Relaxed structures: R-3m SmSI(0001) on P21/m PbTi3O7(001)

3 cells of SmSI(0001) on 2 of PbTi3O7(001), with [1-100] along [1-10]; the film is strained by −3.5% and −3.7% in the plane and +3.6% along its normal. The learned potential PET-MAD placed the film on the substrate, for up to three pairs of terminations. DFT then relaxed up to 6 Å on each side of the interface, with the rest of the substrate held and the rest of the film rigid, and the same atoms of each slab alone.

The interface (12 I, 56 O, 8 Pb, 12 S, 12 Sm and 24 Ti atoms), relaxed in r2SCAN+rVV10:
124
Lattice="3.8079 6.5848 0 -3.8079 6.5848 0 0 0 56" pbc="T T F"
O -0.954 7.757 7.211
O 2.854 7.757 7.211
Pb 0.947 2.668 7.463
Pb 0.947 9.253 7.463
O -0.954 4.562 8.37
Ti -0.957 6.394 8.417
Ti 2.851 6.394 8.417
O -0.954 11.147 8.37
O -2.86 6.572 8.707
O 0.948 6.572 8.707
O 0.948 2.515 9.775
O 0.948 9.1 9.775
O -0.955 7.141 10.233
O 2.852 7.141 10.233
Ti -2.859 7.363 10.5
Ti 0.949 7.363 10.5
Pb -0.955 3.824 10.621
Pb -0.955 10.409 10.621
O -2.86 5.472 11.223
O 0.949 5.472 11.223
O -2.859 7.718 12.395
O 0.949 7.718 12.395
Ti -2.856 5.727 13.016
Ti 0.952 5.727 13.016
O 0.952 3.81 13.304
O 0.952 10.395 13.304
O -0.952 5.806 13.42
O 2.856 5.806 13.42
Ti 0.952 2.176 13.984
Ti 0.952 8.76 13.984
O -0.952 1.917 14.446
O -0.952 8.502 14.446
O -2.856 6.678 14.894
O 0.952 6.678 14.894
Ti -0.952 6.419 15.355
Ti 2.856 6.419 15.355
O 0.952 2.789 15.92
O 0.952 9.374 15.92
O -0.952 4.785 16.036
O -0.952 11.37 16.036
Ti -0.952 2.868 16.324
Ti -0.952 9.453 16.324
O -0.952 7.479 16.948
O 2.856 7.479 16.948
O -0.952 3.151 18.122
O -0.952 9.736 18.122
Pb 0.952 4.875 18.372
Pb 0.952 11.46 18.372
Ti -0.952 7.86 18.904
Ti 2.856 7.86 18.904
O -2.856 8.067 19.191
O 0.952 8.067 19.191
O -0.952 6.071 19.392
O 2.856 6.071 19.392
O 0.952 4.048 20.561
O 0.952 10.633 20.561
O -0.952 2.053 20.762
O -0.952 8.638 20.762
Ti 0.952 2.26 21.049
Ti 0.952 8.844 21.049
Pb -0.952 5.244 21.58
Pb 2.856 5.244 21.58
O -2.856 6.969 21.831
O 0.952 6.968 21.831
O 0.952 2.604 23.002
O 0.952 9.186 22.996
Ti -2.855 7.245 23.652
Ti 0.953 7.241 23.653
O -2.856 5.312 23.8
O 0.951 5.313 23.822
O -0.954 7.268 24.115
O 2.857 7.267 24.115
Ti 0.952 3.71 24.521
Ti 0.952 10.3 24.508
O -0.952 3.567 24.939
O -0.953 10.152 24.939
O -2.856 8.144 25.538
O 0.952 8.143 25.522
Ti -0.948 7.806 26.103
Ti 2.851 7.806 26.102
O 0.952 4.319 26.423
O 0.952 10.933 26.386
Ti -0.96 4.27 26.712
Ti -0.945 10.855 26.712
O -0.944 6.243 26.897
O 2.848 6.243 26.897
O -0.989 2.599 27.396
O -0.916 9.183 27.397
I -2.85 5.141 29.919
I 0.964 2.983 30.02
I 0.963 7.343 29.964
Sm -0.325 0.781 32.021
Sm -0.287 5.164 32.033
Sm -0.308 9.53 32.022
S -1.581 2.975 32.899
S 2.247 5.156 32.899
S -1.592 7.345 32.889
S -0.307 0.767 34.937
S -0.307 5.157 34.937
S -0.307 9.547 34.937
Sm -1.577 2.962 35.798
Sm 2.231 5.157 35.798
Sm -1.577 7.352 35.798
I 0.961 2.962 37.856
I -2.847 5.157 37.856
I 0.961 7.352 37.856
I -0.301 0.767 41.224
I -0.301 5.156 41.224
I -0.301 9.546 41.224
Sm -1.572 2.963 43.282
Sm 2.236 5.158 43.282
Sm -1.572 7.353 43.282
S 0.965 2.963 44.142
S -2.843 5.158 44.142
S 0.965 7.353 44.142
S -1.565 2.97 46.136
S 2.243 5.165 46.136
S -1.565 7.36 46.136
Sm 0.973 2.972 46.944
Sm -2.835 5.167 46.944
Sm 0.973 7.362 46.944
I -0.295 0.778 48.949
I -0.295 5.168 48.949
I -0.295 9.557 48.949

The strained slab of R-3m SmSI(0001) alone (12 I, 12 S and 12 Sm atoms), relaxed in r2SCAN+rVV10:
36
Lattice="3.8079 6.5848 0 -3.8079 6.5848 0 0 0 32" pbc="T T F"
I 0.962 2.971 6.419
I -2.846 5.166 6.419
I 0.962 7.361 6.419
Sm -0.307 0.776 8.481
Sm -0.307 5.165 8.481
Sm -0.307 9.555 8.481
S -1.578 2.971 9.357
S 2.229 5.165 9.357
S -1.579 7.361 9.357
S -0.305 0.773 11.405
S -0.305 5.163 11.405
S -0.305 9.553 11.405
Sm -1.575 2.969 12.265
Sm 2.233 5.164 12.265
Sm -1.575 7.358 12.265
I 0.963 2.968 14.323
I -2.845 5.163 14.323
I 0.963 7.358 14.323
I -0.299 0.773 17.691
I -0.299 5.163 17.691
I -0.299 9.553 17.691
Sm -1.57 2.969 19.749
Sm 2.238 5.164 19.749
Sm -1.57 7.359 19.749
S 0.967 2.97 20.61
S -2.841 5.165 20.61
S 0.967 7.36 20.61
S -1.563 2.976 22.603
S 2.245 5.171 22.603
S -1.563 7.366 22.603
Sm 0.975 2.978 23.412
Sm -2.833 5.173 23.412
Sm 0.975 7.368 23.412
I -0.293 0.784 25.417
I -0.293 5.174 25.417
I -0.293 9.564 25.417

The interface (12 I, 56 O, 8 Pb, 12 S, 12 Sm and 24 Ti atoms), relaxed in r2SCAN+rVV10:
124
Lattice="3.8079 6.5848 0 -3.8079 6.5848 0 0 0 56" pbc="T T F"
O -2.853 7.474 6.968
O 0.955 7.474 6.968
O 0.955 3.872 7.447
O 0.955 10.457 7.447
Ti -2.852 5.826 7.695
Ti 0.956 5.826 7.695
O -0.95 5.766 7.988
O 2.858 5.766 7.988
Ti 0.956 2.302 8.245
Ti 0.956 8.887 8.245
O -0.95 1.983 8.827
O -0.95 8.568 8.827
O -2.853 6.561 9.454
O 0.954 6.561 9.454
Ti -0.949 6.417 9.864
Ti 2.859 6.417 9.864
O 0.954 2.863 10.245
O 0.954 9.448 10.245
O -0.948 4.82 10.577
O -0.948 11.405 10.577
Ti -0.954 2.895 10.711
Ti -0.954 9.48 10.711
O -0.953 7.525 11.374
O 2.855 7.525 11.374
O -0.952 3.151 12.534
O -0.952 9.736 12.534
Pb 0.952 4.875 12.785
Pb 0.952 11.46 12.785
Ti -0.952 7.86 13.316
Ti 2.856 7.86 13.316
O -2.856 8.067 13.603
O 0.952 8.067 13.603
O -0.952 6.071 13.804
O 2.856 6.071 13.804
O 0.952 4.048 14.973
O 0.952 10.633 14.973
O -0.952 2.053 15.174
O -0.952 8.638 15.174
Ti 0.952 2.26 15.461
Ti 0.952 8.844 15.461
Pb -0.952 5.244 15.992
Pb 2.856 5.244 15.992
O -2.856 6.969 16.243
O 0.952 6.968 16.243
O 0.952 2.64 17.417
O 0.952 9.225 17.417
Ti -2.856 7.252 18.041
Ti 0.952 7.252 18.041
O -2.856 5.335 18.329
O 0.952 5.335 18.329
O -0.952 7.33 18.445
O 2.856 7.33 18.445
Ti 0.952 3.701 19.009
Ti 0.952 10.285 19.009
O -0.952 3.442 19.47
O -0.952 10.027 19.47
O -2.856 8.203 19.919
O 0.952 8.203 19.919
Ti -0.952 7.944 20.38
Ti 2.856 7.944 20.38
O 0.952 4.314 20.945
O 0.952 10.899 20.945
O -0.952 6.31 21.061
O 2.856 6.31 21.061
Ti -0.952 4.393 21.349
Ti -0.952 10.977 21.349
O -0.95 2.404 21.976
O -0.944 8.987 21.971
O -0.979 11.235 23.144
O -0.928 4.647 23.15
Pb -2.857 6.271 23.746
Pb 0.931 6.311 23.685
Ti -0.929 2.756 23.873
Ti -0.955 9.346 23.873
O 0.964 9.566 24.126
O 0.955 2.943 24.16
O -0.959 7.603 24.592
O 2.843 7.594 24.573
O -0.938 10.165 25.63
O -0.938 3.582 25.664
Ti 0.964 10.269 25.931
Ti 0.961 3.733 25.975
O -2.887 5.54 25.993
O 1.029 5.622 26.012
Pb 2.697 7.159 26.827
Pb -1.022 7.43 26.916
O 0.923 8.815 27.046
O 1.055 2.482 27.211
I 0.745 5.576 30.151
I -3.073 7.753 30.229
I 0.731 9.988 30.197
Sm -0.54 3.378 32.243
Sm -0.528 7.78 32.248
Sm -0.517 12.154 32.262
S -1.786 5.579 33.133
S 2.006 7.768 33.125
S -1.811 9.966 33.125
S -0.526 3.381 35.179
S -0.526 7.771 35.179
S -0.526 12.161 35.179
Sm -1.796 5.576 36.039
Sm 2.012 7.771 36.039
Sm -1.796 9.966 36.039
I 0.742 5.576 38.097
I -3.066 7.771 38.097
I 0.742 9.966 38.097
I -0.52 3.381 41.465
I -0.52 7.771 41.465
I -0.52 12.16 41.465
Sm -1.791 5.577 43.523
Sm 2.017 7.772 43.523
Sm -1.791 9.967 43.523
S 0.746 5.578 44.384
S -3.062 7.773 44.384
S 0.746 9.967 44.384
S -1.784 5.584 46.377
S 2.024 7.779 46.377
S -1.784 9.974 46.377
Sm 0.754 5.586 47.186
Sm -3.054 7.781 47.186
Sm 0.754 9.976 47.186
I -0.514 3.392 49.191
I -0.514 7.782 49.191
I -0.514 12.172 49.191
